Relaxed point defects in S6Mg3In2 (C2/m)

Each is one defect in a periodic cell, named by the atoms that it adds and removes. Nearby atoms may have rearranged, and its site needn't be the most stable one. Unless it was free, the lattice is the bulk crystal's, which may come from another functional.

One S vacancy (In10Mg15S29, charge +2), loosely relaxed in r2SCAN:
54
Lattice="-8.6673 0 6.0649 -7.5895 5.632 -6.0724 -7.5895 -5.632 -6.0724" pbc="T T T"
Mg -13.034 0.014 -9.121
S -15.08 0.076 -7.677
S -12.013 -1.927 -7.586
S -12.172 2.088 -7.636
In -10.901 3.776 -6.153
In -10.848 -3.708 -6.07
In -14.103 -1.97 -6.07
In -13.967 1.694 -5.933
S -16.133 2.071 -4.658
S -9.749 2.017 -4.575
S -12.979 3.674 -4.581
S -12.906 -3.679 -4.501
S -6.475 -3.6 -4.451
S -16.151 -1.953 -4.514
S -19.635 -0.003 -4.459
S -6.441 3.683 -4.52
S -9.915 5.568 -4.523
S -9.599 -1.999 -4.405
S -13.077 -0.053 -4.382
S -6.649 -0.011 -4.413
Mg -8.813 0.178 -3.255
Mg -8.725 -4.019 -3.21
Mg -5.278 -1.752 -3.202
Mg -15.163 3.813 -3.06
Mg -15.164 -3.77 -3.025
Mg -11.874 -1.904 -3.008
Mg -18.422 -1.847 -3.037
Mg -15.131 -0.06 -2.961
Mg -18.429 1.795 -3.046
Mg -11.968 1.902 -3.048
Mg -5.428 1.898 -3.032
Mg -8.686 3.766 -3.044
Mg -11.933 5.603 -3.05
S -13.959 -5.623 -1.597
S -10.589 -0.064 -1.572
S -17.218 0.023 -1.607
S -4.246 0.043 -1.638
S -14.186 1.972 -1.585
S -7.677 1.965 -1.567
S -17.442 3.627 -1.613
S -10.918 3.638 -1.572
S -17.429 -3.64 -1.542
S -10.795 -3.642 -1.544
S -14.117 -2.015 -1.51
In -12.997 -3.8 0
In -16.245 -1.898 -0.007
In -16.261 1.949 -0.02
In -9.746 1.934 0.017
In -13.012 3.718 -0.011
In -9.918 -1.855 0.106
S -11.876 -2.03 1.581
S -8.787 0.013 1.58
S -11.851 1.988 1.552
Mg -10.813 0.05 3.063

One S vacancy (In10Mg15S29, charge -2), relaxed in r2SCAN:
54
Lattice="-8.6673 0 6.0649 -7.5895 5.632 -6.0724 -7.5895 -5.632 -6.0724" pbc="T T T"
Mg -13.028 0.004 -9.096
S -15.154 -0.118 -7.822
S -11.877 1.957 -7.784
S -12.018 -1.968 -7.601
S -21.587 0.008 -7.621
In -14.278 2.113 -6.231
In -10.954 3.704 -6.126
In -10.882 -3.744 -6.046
In -7.595 -1.901 -6.027
In -14.131 -1.808 -6.041
S -9.699 1.988 -4.578
S -12.963 -3.634 -4.547
S -16.223 -1.98 -4.491
S -19.64 -0.003 -4.46
S -13.109 -0.013 -4.459
S -6.437 3.639 -4.502
S -6.459 -3.623 -4.447
S -9.632 -2.008 -4.358
S -12.909 3.741 -4.417
S -6.656 -0.023 -4.342
S -16.254 1.884 -4.288
Mg -5.125 -1.843 -3.256
Mg -8.755 -4.002 -3.107
Mg -15.17 0.012 -3.054
Mg -8.842 0.147 -3.133
Mg -11.965 1.87 -3.051
Mg -18.403 1.962 -3.094
Mg -15.171 -3.776 -3.013
Mg -18.43 -1.829 -3.023
Mg -11.955 -1.837 -3.026
Mg -5.442 1.856 -3.005
Mg -8.698 3.711 -3.035
Mg -15.206 3.763 -3.029
Mg -11.946 5.623 -3.028
S -10.933 -3.755 -1.673
S -4.26 -0.008 -1.651
S -10.831 0.088 -1.69
S -17.469 -3.64 -1.516
S -14.166 -2 -1.522
S -17.206 -0.049 -1.521
S -7.652 1.913 -1.523
S -14.155 1.99 -1.507
S -10.883 3.645 -1.54
S -17.437 3.719 -1.504
In -9.29 -1.93 -0.259
In -12.896 -3.724 -0.019
In -9.776 1.808 0.015
In -16.26 1.927 -0.024
In -12.977 3.744 0.012
S -11.768 -1.904 1.414
S -2.324 -0.042 1.535
S -11.848 1.979 1.603
S -8.72 0.09 1.725
Mg -10.813 -0.009 3.024

One S vacancy (In10Mg15S29, charge -1, atomic moments summing to 0.6 μB), loosely relaxed in r2SCAN:
54
Lattice="-8.6673 0 6.0649 -7.5895 5.632 -6.0724 -7.5895 -5.632 -6.0724" pbc="T T T"
Mg -13.035 0.019 -9.096
S -15.138 -0.02 -7.756
S -12.035 2.038 -7.719
S -12.006 -1.954 -7.608
S -21.575 0.013 -7.638
In -10.87 -3.733 -6.055
In -14.122 -1.852 -6.057
In -7.597 -1.894 -6.057
In -14.291 2.059 -6.142
In -10.938 3.73 -6.114
S -9.714 1.991 -4.563
S -12.953 -3.632 -4.527
S -6.453 -3.595 -4.465
S -16.201 -1.989 -4.506
S -13.135 0.006 -4.483
S -12.951 3.698 -4.474
S -6.44 3.663 -4.496
S -9.918 5.587 -4.521
S -9.626 -1.999 -4.387
S -19.644 0.001 -4.441
S -6.651 -0.013 -4.371
S -16.244 1.867 -4.3
Mg -5.137 -1.796 -3.281
Mg -8.816 0.147 -3.159
Mg -8.747 -3.973 -3.133
Mg -18.433 1.904 -3.067
Mg -15.182 -3.79 -3.022
Mg -18.413 -1.831 -3.029
Mg -11.929 -1.841 -3.024
Mg -15.175 -0.01 -3.025
Mg -11.961 1.853 -3.047
Mg -5.444 1.869 -3.008
Mg -8.691 3.742 -3.031
Mg -15.204 3.751 -3
Mg -11.946 5.618 -3.029
S -10.745 0.039 -1.654
S -4.24 0.004 -1.655
S -10.909 -3.732 -1.639
S -10.89 3.628 -1.556
S -17.459 -3.647 -1.527
S -14.149 -1.993 -1.548
S -17.221 -0.032 -1.523
S -7.664 1.937 -1.538
S -14.151 1.978 -1.5
S -17.455 3.677 -1.532
In -9.305 -1.978 -0.242
In -12.918 -3.731 -0.017
In -9.766 1.824 0.025
In -16.255 1.921 -0.011
In -12.989 3.748 0.006
S -11.723 -1.944 1.429
S -11.859 1.991 1.593
S -8.723 0.028 1.676
Mg -10.806 -0.005 3.018

One Mg vacancy (In10Mg14S30, charge -2), loosely relaxed in r2SCAN:
54
Lattice="-8.6673 0 6.0649 -7.5895 5.632 -6.0724 -7.5895 -5.632 -6.0724" pbc="T T T"
Mg -13.032 0.009 -9.11
S -11.957 -2.027 -7.653
S -15 -0.068 -7.6
S -11.971 1.996 -7.616
In -14.077 -1.88 -6.104
In -14.146 1.902 -6.134
In -7.608 1.875 -6.067
In -10.854 3.763 -6.055
In -10.788 -3.734 -6.011
In -7.622 -1.955 -6.016
S -6.315 -3.668 -4.571
S -9.742 -1.858 -4.622
S -12.964 -3.632 -4.528
S -16.203 -1.985 -4.526
S -13.122 0.007 -4.453
S -6.617 -0.012 -4.464
S -16.196 1.955 -4.504
S -9.668 1.995 -4.487
S -12.973 3.608 -4.513
S -6.417 3.642 -4.517
S -9.93 5.563 -4.546
S -19.62 -0.038 -4.435
Mg -11.882 -1.864 -3.063
Mg -11.934 1.827 -3.056
Mg -18.422 1.852 -3.056
Mg -11.904 -5.628 -3.047
Mg -15.189 -3.775 -3.037
Mg -18.423 -1.863 -3.042
Mg -5.454 -1.865 -3.015
Mg -8.671 -0.089 -3.039
Mg -15.177 -0.012 -3.04
Mg -5.421 1.825 -3.03
Mg -15.161 3.767 -3.042
Mg -8.664 3.864 -3.038
S -17.41 -3.68 -1.573
S -14.227 -1.931 -1.579
S -17.233 0.018 -1.626
S -10.727 -0.004 -1.618
S -4.224 0.011 -1.637
S -7.679 1.986 -1.585
S -17.393 3.642 -1.571
S -10.92 3.636 -1.572
S -11.033 -3.678 -1.509
S -7.604 -1.876 -1.478
S -14.166 1.961 -1.533
In -9.721 -1.958 -0.076
In -13.004 -3.667 -0.005
In -9.733 1.875 -0.007
In -13.008 3.767 -0.019
S -11.851 1.973 1.522
S -11.774 -1.925 1.557
S -8.773 0.006 1.61
Mg -10.833 -0.009 3.024
S -6.394 -0.021 4.415

One Mg vacancy (In10Mg14S30, charge -1, atomic moments summing to 0.6 μB), loosely relaxed in r2SCAN:
54
Lattice="-8.6673 0 6.0649 -7.5895 5.632 -6.0724 -7.5895 -5.632 -6.0724" pbc="T T T"
Mg -13.035 0.014 -9.113
S -11.916 -2.015 -7.587
S -15.002 -0.08 -7.603
S -12.002 2.001 -7.624
In -14.067 -1.88 -6.085
In -14.14 1.851 -6.126
In -7.595 1.896 -6.064
In -10.864 3.752 -6.076
In -10.795 -3.785 -6.022
In -7.573 -1.926 -6.044
S -6.327 -3.662 -4.584
S -13.01 3.62 -4.57
S -9.935 5.544 -4.555
S -12.937 -3.63 -4.522
S -16.195 -1.998 -4.521
S -9.657 -1.926 -4.468
S -6.617 0.004 -4.476
S -16.199 1.971 -4.527
S -9.682 1.988 -4.5
S -6.403 3.654 -4.496
S -19.62 -0.036 -4.429
S -13.102 -0.005 -4.44
Mg -5.396 -1.851 -3.08
Mg -18.431 1.843 -3.057
Mg -11.956 1.843 -3.064
Mg -11.897 -5.617 -3.037
Mg -15.177 -3.788 -3.036
Mg -18.417 -1.86 -3.041
Mg -11.938 -1.856 -2.998
Mg -15.177 -0.011 -3.033
Mg -8.67 0.039 -3.036
Mg -5.398 1.844 -3.019
Mg -15.169 3.771 -3.044
Mg -8.668 3.852 -3.039
S -17.407 -3.673 -1.555
S -14.204 -1.936 -1.593
S -7.688 -1.94 -1.627
S -17.236 0.005 -1.592
S -10.732 0.012 -1.608
S -4.238 0.008 -1.647
S -7.664 1.984 -1.574
S -17.402 3.632 -1.576
S -10.93 3.645 -1.588
S -11.02 -3.667 -1.488
S -14.169 1.968 -1.543
In -13.008 -3.703 -0.008
In -9.769 -1.922 -0.05
In -9.743 1.889 -0.01
In -13.008 3.762 -0.018
S -11.847 1.98 1.531
S -11.802 -1.937 1.563
S -8.769 -0.006 1.58
Mg -10.835 -0.013 3.008
S -6.394 -0.026 4.41

One In vacancy (In9Mg15S30, charge -3), loosely relaxed in r2SCAN:
54
Lattice="-8.6673 0 6.0649 -7.5895 5.632 -6.0724 -7.5895 -5.632 -6.0724" pbc="T T T"
S -17.445 -0.005 -10.506
Mg -13.038 0.043 -9.176
S -12.021 -1.972 -7.671
S -15.063 0 -7.67
S -11.987 2.017 -7.608
In -10.701 -3.626 -6.077
In -14.082 -1.911 -6.073
In -7.589 1.689 -6.069
In -14.08 1.89 -6.084
In -10.824 3.777 -6.096
S -12.913 -3.739 -4.611
S -6.469 3.654 -4.552
S -16.179 -1.987 -4.529
S -19.627 -0.027 -4.492
S -13.175 0.02 -4.487
S -16.167 2.014 -4.539
S -9.705 1.993 -4.504
S -12.917 3.651 -4.514
S -6.405 -3.732 -4.448
S -9.848 -1.944 -4.396
S -6.551 0.071 -4.371
Mg -8.634 -3.715 -3.16
Mg -5.45 -1.85 -3.104
Mg -8.67 -0.068 -3.142
Mg -11.926 -5.615 -3.042
Mg -11.92 -1.989 -3.039
Mg -18.391 -1.846 -2.974
Mg -18.396 1.842 -3.04
Mg -11.931 1.822 -3.043
Mg -5.464 1.841 -3.047
Mg -15.179 3.799 -3.032
Mg -8.657 3.797 -3.048
Mg -15.229 -3.714 -2.928
Mg -15.178 -0.065 -2.945
S -14.002 -1.95 -1.695
S -17.294 0.081 -1.715
S -17.452 -3.734 -1.628
S -7.665 -1.996 -1.562
S -10.672 0.031 -1.595
S -4.226 -0.015 -1.591
S -14.149 1.986 -1.575
S -10.924 3.646 -1.579
S -10.942 -3.749 -1.467
S -7.688 2.003 -1.539
S -17.373 3.652 -1.539
In -13.149 -3.624 0.002
In -9.772 -1.911 -0.023
In -9.766 1.89 0.01
In -13.026 3.779 -0.001
S -11.866 2.026 1.53
S -11.822 -1.965 1.58
S -8.788 -0.012 1.59
Mg -10.814 0.044 3.093
S -6.406 0.006 4.424

One In vacancy (In9Mg15S30, charge -2, atomic moments summing to 0.7 μB), relaxed in r2SCAN:
54
Lattice="-8.6673 0 6.0649 -7.5895 5.632 -6.0724 -7.5895 -5.632 -6.0724" pbc="T T T"
S -17.446 -0.001 -10.514
Mg -13.042 -0.006 -9.16
S -12.008 -1.976 -7.654
S -15.064 -0.012 -7.678
S -12.025 2.008 -7.656
In -10.709 -3.643 -6.061
In -14.079 -1.913 -6.067
In -7.596 1.706 -6.075
In -14.093 1.881 -6.077
In -10.834 3.777 -6.098
S -12.912 -3.724 -4.599
S -6.412 -3.704 -4.461
S -16.175 -1.986 -4.523
S -19.655 -0.009 -4.505
S -13.163 0.014 -4.488
S -16.174 2.015 -4.543
S -9.72 1.995 -4.517
S -12.916 3.646 -4.523
S -6.468 3.657 -4.55
S -9.809 -1.956 -4.394
S -6.559 0.09 -4.379
Mg -8.65 -3.754 -3.114
Mg -5.452 -1.796 -3.117
Mg -8.675 -0.046 -3.14
Mg -18.392 1.839 -3.053
Mg -11.927 -5.621 -3.042
Mg -15.219 -3.736 -2.95
Mg -11.908 -1.968 -3.039
Mg -18.383 -1.815 -2.955
Mg -11.932 1.822 -3.041
Mg -5.459 1.849 -3.039
Mg -15.177 3.794 -3.034
Mg -8.665 3.788 -3.047
Mg -15.174 -0.053 -2.946
S -14.012 -1.962 -1.693
S -17.293 0.084 -1.708
S -17.44 -3.729 -1.615
S -7.664 -1.993 -1.575
S -10.676 0.021 -1.59
S -4.219 -0.006 -1.582
S -14.152 1.984 -1.571
S -10.927 3.645 -1.574
S -10.928 -3.741 -1.476
S -7.68 2.005 -1.539
S -17.392 3.645 -1.541
In -13.116 -3.641 -0.023
In -9.769 -1.905 -0.021
In -9.759 1.89 0.007
In -13.03 3.768 -0.004
S -11.836 -1.967 1.569
S -8.787 -0.012 1.594
S -11.843 2.031 1.563
Mg -10.809 0.018 3.089
S -6.405 0.004 4.434

One interstitial S atom (In10Mg15S31, charge -2), loosely relaxed in r2SCAN:
56
Lattice="-8.6673 0 6.0649 -7.5895 5.632 -6.0724 -7.5895 -5.632 -6.0724" pbc="T T T"
Mg -13.046 -0.015 -9.103
S -11.971 1.996 -7.67
S -11.981 -1.93 -7.631
S -15.08 -0.053 -7.591
In -10.799 -3.753 -6.142
In -14.052 1.86 -6.082
In -10.884 3.77 -6.078
In -14.129 -1.883 -6.037
In -7.612 1.898 -5.997
S -12.845 -3.71 -4.677
S -16.325 -1.964 -4.605
S -9.661 -1.942 -4.53
S -13.055 0.038 -4.545
S -19.63 0.067 -4.478
S -16.094 1.901 -4.505
S -9.808 2.041 -4.472
S -13 3.687 -4.529
S -6.429 3.737 -4.484
S -9.917 5.616 -4.458
S -6.725 -4.016 -4.36
S -6.804 0.363 -4.22
Mg -15.211 -3.825 -3.242
Mg -5.589 -2.03 -3.071
Mg -11.874 -1.913 -3.13
Mg -15.125 -0.01 -3.058
Mg -8.74 -3.791 -3.02
Mg -18.421 -1.821 -3.032
Mg -8.833 0.059 -3.009
Mg -11.981 1.879 -3.034
Mg -5.424 1.936 -2.984
Mg -15.195 3.749 -3.036
Mg -8.692 3.81 -3.03
Mg -18.291 1.768 -2.946
S -14.114 -2.049 -2.188
S -4.18 -0.041 -1.668
S -17.379 -3.651 -1.567
S -10.914 -3.685 -1.572
S -17.175 -0.057 -1.591
S -10.801 -0.006 -1.561
S -10.982 3.683 -1.566
S -7.673 -1.981 -1.533
S -14.141 1.991 -1.526
S -7.724 2.012 -1.513
S -17.332 3.628 -1.431
In -13.099 -3.762 -0.061
In -16.141 -2.002 0.017
In -9.703 -1.951 -0.021
In -9.817 1.901 -0.021
In -13.028 3.775 0.028
S -13.779 -1.501 0.678
S -8.669 0.02 1.594
S -11.86 1.996 1.572
S -11.358 -1.96 1.765
Mg -10.742 0.033 3.034
Mg -4.369 -0.002 3.025
S -6.418 0.018 4.452

One interstitial Mg atom (In10Mg16S30, charge +2), loosely relaxed in r2SCAN:
56
Lattice="-8.6673 0 6.0649 -7.5895 5.632 -6.0724 -7.5895 -5.632 -6.0724" pbc="T T T"
Mg -13.025 -0.028 -9.079
S -15.073 -0.026 -7.66
S -11.989 -2.016 -7.617
S -11.994 1.95 -7.609
In -10.865 -3.779 -6.056
In -7.654 -1.956 -6.066
In -14.103 -1.919 -6.068
In -14.103 1.857 -6.058
In -7.653 1.897 -6.057
In -10.866 3.721 -6.066
S -12.981 -3.678 -4.511
S -6.429 -3.666 -4.524
S -16.212 -2.018 -4.487
S -9.687 -1.993 -4.489
S -13.16 -0.036 -4.459
S -6.527 -0.035 -4.509
S -9.693 1.941 -4.48
S -16.215 1.959 -4.48
S -12.972 3.624 -4.515
S -6.426 3.618 -4.533
S -9.895 5.595 -4.461
S -19.627 -0.033 -4.424
Mg -15.194 -3.832 -3.061
Mg -11.913 -1.904 -3.091
Mg -15.257 -0.031 -3.097
Mg -11.925 1.839 -3.094
Mg -15.183 3.77 -3.058
Mg -8.695 -3.829 -3.03
Mg -18.441 -1.862 -3.002
Mg -5.459 -1.895 -2.952
Mg -8.694 -0.028 -3.027
Mg -18.454 1.8 -3.002
Mg -5.463 1.84 -2.969
Mg -8.683 3.767 -3.026
Mg -11.945 5.603 -3.044
S -17.427 -3.679 -1.574
S -7.692 -1.999 -1.577
S -17.227 -0.026 -1.556
S -4.221 -0.025 -1.598
S -7.693 1.932 -1.567
S -17.422 3.611 -1.581
S -10.951 -3.677 -1.523
S -14.12 -1.898 -1.484
S -10.863 -0.03 -1.545
S -14.13 1.83 -1.481
S -10.946 3.61 -1.533
In -13.024 -3.831 0.008
In -9.725 -1.96 0.003
Mg -13.021 -0.031 0.001
In -9.726 1.896 0.008
In -13.022 3.765 -0.002
S -11.917 -1.901 1.484
S -11.921 1.842 1.498
S -8.821 -0.033 1.567
Mg -10.796 -0.032 3.102
S -6.424 -0.027 4.434

One interstitial In atom (In11Mg15S30, charge +3), loosely relaxed in r2SCAN:
56
Lattice="-8.6673 0 6.0649 -7.5895 5.632 -6.0724 -7.5895 -5.632 -6.0724" pbc="T T T"
Mg -12.974 -0.127 -9.204
S -15.031 -0.057 -7.783
S -11.975 -2.064 -7.67
S -11.966 1.899 -7.67
In -10.741 -3.739 -6.107
In -14.056 -1.91 -6.145
In -14.07 1.757 -6.112
In -10.743 3.666 -6.122
S -12.946 -3.83 -4.653
S -12.941 3.693 -4.674
S -6.431 -3.741 -4.601
S -16.119 -2.05 -4.611
S -9.632 -2.035 -4.554
S -19.6 -0.069 -4.56
S -16.153 1.947 -4.616
S -9.634 1.923 -4.572
S -6.417 3.578 -4.607
S -9.847 5.57 -4.582
S -13.068 -0.062 -4.501
S -6.587 -0.098 -4.522
In -5.365 -1.957 -3.168
Mg -8.696 -0.044 -3.163
Mg -5.366 1.819 -3.169
Mg -8.667 -3.881 -3.125
Mg -18.384 -1.897 -3.123
Mg -11.884 -1.892 -3.078
Mg -15.124 -0.076 -3.079
Mg -18.365 1.748 -3.145
Mg -11.897 1.769 -3.089
Mg -8.617 3.732 -3.131
Mg -11.822 5.558 -3.05
Mg -15.164 -3.825 -3.044
Mg -15.16 3.705 -3.049
S -10.85 -3.702 -1.655
S -17.181 -0.048 -1.675
S -17.415 3.605 -1.677
S -10.861 3.568 -1.669
S -13.918 5.562 -1.696
S -17.404 -3.725 -1.648
S -14.097 -2.058 -1.611
S -7.541 -1.949 -1.571
S -10.661 -0.067 -1.622
S -4.305 -0.074 -1.639
S -7.565 1.789 -1.558
S -14.116 1.915 -1.622
In -12.955 -3.85 -0.113
In -9.763 -1.974 -0.085
In -16.234 -1.93 -0.111
Mg -6.465 -0.047 -0.053
In -16.226 1.858 -0.11
In -9.762 1.874 -0.068
In -12.965 3.672 -0.087
S -11.827 -2.044 1.501
S -8.632 -0.069 1.463
S -11.802 1.9 1.508
Mg -10.783 -0.041 2.959

One interstitial In atom (In11Mg15S30, charge +1), loosely relaxed in r2SCAN:
56
Lattice="-8.6673 0 6.0649 -7.5895 5.632 -6.0724 -7.5895 -5.632 -6.0724" pbc="T T T"
Mg -12.988 -0.319 -8.892
S -12.009 2.023 -7.757
S -15.073 -0.053 -7.632
S -11.981 -2.068 -7.489
In -14.131 1.818 -6.113
In -10.762 3.709 -6.073
In -14.142 -1.967 -6.024
In -7.525 1.873 -6.009
In -10.792 -3.759 -5.942
S -16.291 -1.936 -4.598
S -9.653 -1.888 -4.567
S -12.925 3.554 -4.627
S -13.15 0.016 -4.524
S -16.252 1.942 -4.547
S -9.665 1.957 -4.509
S -6.395 3.634 -4.456
S -6.789 -3.716 -4.391
S -12.939 -3.643 -4.411
S -6.568 -0.032 -4.388
S -9.868 5.592 -4.447
S -19.553 -0.207 -4.238
Mg -15.325 -3.727 -3.178
Mg -11.793 -1.713 -3.212
Mg -15.184 3.703 -3.157
Mg -11.986 5.424 -3.224
Mg -15.25 0.065 -3.136
Mg -8.707 -3.726 -2.982
Mg -8.692 0.031 -3.028
Mg -11.962 1.833 -3.022
Mg -5.357 1.836 -3.012
Mg -8.675 3.753 -3.015
Mg -18.403 -1.932 -2.901
Mg -18.155 1.929 -2.837
Mg -5.647 -1.574 -2.632
S -14.307 -1.816 -1.76
S -14.037 5.438 -1.796
S -10.739 -3.56 -1.707
S -10.76 0.018 -1.62
S -14.16 1.964 -1.558
S -10.941 3.665 -1.588
S -17.354 -3.665 -1.479
S -17.208 0.026 -1.546
S -4.158 0.05 -1.488
S -7.675 1.946 -1.549
S -7.731 -1.944 -1.429
S -17.267 3.724 -1.407
In -13.038 -3.759 -1.008
In -16.171 -1.865 0.029
In -9.852 -1.841 0.028
In -9.798 1.892 -0.021
In -12.995 3.735 0.013
In -13.053 -3.65 1.542
S -8.761 0.032 1.596
S -11.848 1.961 1.577
S -11.621 -1.724 1.824
Mg -10.707 0.112 3.198

S in place of one Mg atom (In10Mg14S31, charge +2), loosely relaxed in r2SCAN:
55
Lattice="-8.6673 0 6.0649 -7.5895 5.632 -6.0724 -7.5895 -5.632 -6.0724" pbc="T T T"
Mg -13.03 -0.047 -9.087
S -12.052 1.988 -7.65
S -11.916 -2.016 -7.575
S -15.019 -0.089 -7.604
In -10.888 -3.91 -6.155
In -14.07 -1.909 -6.082
In -10.871 3.708 -6.115
In -14.068 1.724 -6.048
S -16.219 1.986 -4.618
S -13.038 3.636 -4.614
S -6.52 -3.653 -4.489
S -12.891 -3.64 -4.522
S -16.159 -1.991 -4.487
S -19.641 -0.018 -4.486
S -6.66 -0.011 -4.508
S -9.699 1.976 -4.528
S -6.414 3.644 -4.527
S -9.694 -1.948 -4.362
S -13.087 -0.009 -4.409
Mg -11.935 5.534 -3.185
Mg -15.131 -3.798 -3.053
Mg -5.378 -1.856 -3.149
Mg -18.434 1.784 -3.064
Mg -11.966 1.88 -3.065
Mg -5.388 1.863 -3.055
Mg -15.201 3.739 -3.074
Mg -8.664 3.827 -3.059
Mg -18.407 -1.884 -3.035
Mg -12.014 -1.783 -3.005
Mg -15.184 0.01 -3.049
Mg -8.689 0.215 -3.045
S -8.953 -3.265 -2.897
S -10.611 -3.648 -1.737
S -7.785 -1.985 -1.684
S -4.273 -0.049 -1.718
S -13.859 -5.597 -1.62
S -14.06 -2.039 -1.57
S -17.209 -0.043 -1.582
S -10.714 -0.021 -1.57
S -14.178 1.982 -1.579
S -7.651 1.959 -1.564
S -17.443 3.616 -1.634
S -10.923 3.65 -1.6
S -17.387 -3.645 -1.506
In -16.144 -1.884 -0.062
In -16.268 1.925 -0.025
In -9.741 1.957 -0.014
In -12.987 3.689 -0.015
In -13.23 -3.844 0.131
In -9.817 -1.758 0.132
S -11.89 -2.084 1.476
S -2.329 -0.079 1.468
S -11.813 1.955 1.536
S -8.762 0.011 1.621
Mg -10.805 0.03 3.06

S in place of one Mg atom (In10Mg14S31, charge -2), loosely relaxed in r2SCAN:
55
Lattice="-8.6673 0 6.0649 -7.5895 5.632 -6.0724 -7.5895 -5.632 -6.0724" pbc="T T T"
Mg -13.074 -0.066 -9.106
S -12.028 -2.046 -7.761
S -15.025 -0.061 -7.594
S -11.981 1.958 -7.62
In -10.844 -3.899 -6.203
In -14.029 -1.872 -6.092
In -14.083 1.84 -6.056
In -7.626 1.818 -6.08
In -10.842 3.703 -6.031
S -9.888 -1.694 -5.368
S -6.419 -3.694 -4.565
S -6.477 3.611 -4.561
S -9.908 5.571 -4.563
S -12.861 -3.627 -4.5
S -16.151 -2.018 -4.543
S -6.683 -0.087 -4.453
S -16.17 1.925 -4.48
S -9.667 1.958 -4.477
S -19.659 -0.06 -4.398
S -13.047 -0.022 -4.438
S -12.91 3.578 -4.434
S -9.416 -2.301 -3.469
Mg -15.153 -3.839 -3.089
Mg -18.429 -1.894 -3.067
Mg -15.122 -0.023 -3.077
Mg -5.449 1.792 -3.113
Mg -5.576 -1.936 -2.971
Mg -18.419 1.842 -3.048
Mg -11.872 1.801 -3.004
Mg -15.146 3.747 -3.025
Mg -8.664 3.838 -3.032
Mg -11.881 5.615 -3.04
Mg -11.848 -1.98 -2.86
Mg -8.569 -0.045 -2.794
S -17.361 -3.747 -1.701
S -17.199 0.017 -1.741
S -4.241 -0.038 -1.676
S -13.972 5.585 -1.653
S -14.165 -1.975 -1.62
S -7.644 1.989 -1.566
S -17.403 3.62 -1.551
S -10.734 0.025 -1.504
S -14.154 1.927 -1.521
S -10.88 3.634 -1.546
S -11.047 -3.818 -1.331
S -7.443 -1.781 -1.194
In -16.188 -1.983 -0.117
In -9.713 -1.99 -0.009
In -9.737 1.868 0.034
In -12.998 3.743 -0.013
In -13.043 -3.738 0.097
S -11.867 1.951 1.536
S -11.788 -1.948 1.581
S -8.766 -0.04 1.605
Mg -10.818 -0.056 3.007

S in place of one Mg atom (In10Mg14S31, charge -1, atomic moments summing to 0.7 μB), relaxed in r2SCAN:
55
Lattice="-8.6673 0 6.0649 -7.5895 5.632 -6.0724 -7.5895 -5.632 -6.0724" pbc="T T T"
Mg -13.043 -0.009 -9.129
S -11.942 -2.024 -7.591
S -15.016 -0.051 -7.63
S -12.016 1.984 -7.646
In -10.876 -3.881 -6.146
In -14.074 -1.858 -6.078
In -14.131 1.861 -6.1
In -10.868 3.694 -6.085
S -6.31 -3.694 -4.625
S -9.955 5.524 -4.59
S -12.912 -3.626 -4.519
S -16.201 -1.998 -4.528
S -9.618 -1.992 -4.539
S -13.097 0.002 -4.454
S -6.62 -0.007 -4.457
S -16.202 1.948 -4.526
S -9.665 1.943 -4.5
S -12.993 3.588 -4.53
S -6.435 3.638 -4.51
S -19.616 -0.056 -4.405
S -8.843 -3.326 -3.24
Mg -15.18 -3.81 -3.064
Mg -18.439 -1.881 -3.06
Mg -5.417 -1.878 -3.102
Mg -15.196 0.006 -3.057
Mg -18.43 1.838 -3.059
Mg -5.394 1.842 -3.055
Mg -8.683 3.846 -3.053
Mg -11.927 5.616 -3.063
Mg -8.603 0.102 -2.963
Mg -11.935 1.829 -3.045
Mg -15.176 3.746 -3.048
Mg -12.012 -1.865 -2.938
S -14.218 -1.917 -1.659
S -4.258 -0.026 -1.679
S -14.001 5.563 -1.685
S -17.41 -3.681 -1.589
S -17.256 -0.005 -1.606
S -10.715 -0.035 -1.649
S -7.661 2.012 -1.573
S -17.404 3.616 -1.577
S -10.919 3.633 -1.58
S -14.158 1.95 -1.543
S -11.087 -3.712 -1.438
S -7.576 -1.767 -1.397
In -16.184 -1.914 -0.074
In -13.017 -3.72 0.02
In -9.778 -1.938 -0.02
In -16.262 1.879 -0.017
In -9.754 1.885 -0.007
In -13.009 3.766 -0.017
S -11.86 1.955 1.505
S -11.792 -1.911 1.605
S -8.781 0.009 1.573
Mg -10.822 -0.015 3.015

S in place of one In atom (In9Mg15S31, charge +1), loosely relaxed in r2SCAN:
55
Lattice="-8.6673 0 6.0649 -7.5895 5.632 -6.0724 -7.5895 -5.632 -6.0724" pbc="T T T"
S -17.461 0 -10.525
Mg -12.901 -0.186 -8.955
S -12.087 2.01 -7.753
S -15.036 0.011 -7.727
S -11.96 -2.032 -7.585
S -7.604 -2.23 -6.067
In -14.111 -1.874 -6.055
In -14.089 1.923 -6.098
In -10.818 3.702 -6.097
In -10.873 -3.788 -5.995
S -6.623 -3.538 -4.73
S -9.561 -2.012 -4.601
S -16.176 2.011 -4.578
S -12.917 3.658 -4.553
S -12.929 -3.609 -4.476
S -16.192 -1.964 -4.51
S -19.717 0.023 -4.515
S -13.141 -0.002 -4.454
S -9.693 1.972 -4.524
S -6.441 3.676 -4.53
S -6.564 0.078 -4.402
Mg -15.141 -3.805 -3.092
Mg -5.483 -1.755 -3.091
Mg -8.625 0.02 -3.053
Mg -8.666 3.771 -3.05
Mg -8.71 -3.805 -3.003
Mg -18.367 -1.753 -3
Mg -11.943 -1.785 -3.033
Mg -15.217 0.019 -3.031
Mg -18.4 1.858 -3.047
Mg -11.922 1.865 -3.049
Mg -5.445 1.856 -3.045
Mg -15.184 3.773 -3.04
Mg -11.925 5.595 -3.045
S -17.282 0.083 -1.691
S -10.913 -3.611 -1.62
S -7.664 -1.97 -1.584
S -10.708 -0.012 -1.639
S -4.13 0.025 -1.58
S -14.147 1.977 -1.567
S -17.411 3.681 -1.561
S -14.29 -2.024 -1.496
S -7.667 2.008 -1.514
S -10.933 3.652 -1.54
S -17.24 -3.537 -1.358
In -12.978 -3.787 -0.098
In -9.741 -1.877 -0.035
In -16.256 1.787 -0.015
In -9.76 1.921 0.008
In -13.028 3.707 0.006
S -11.893 -2.033 1.497
S -8.81 0.016 1.631
S -11.76 2.007 1.664
Mg -10.946 -0.184 2.859
S -6.391 -0.006 4.432
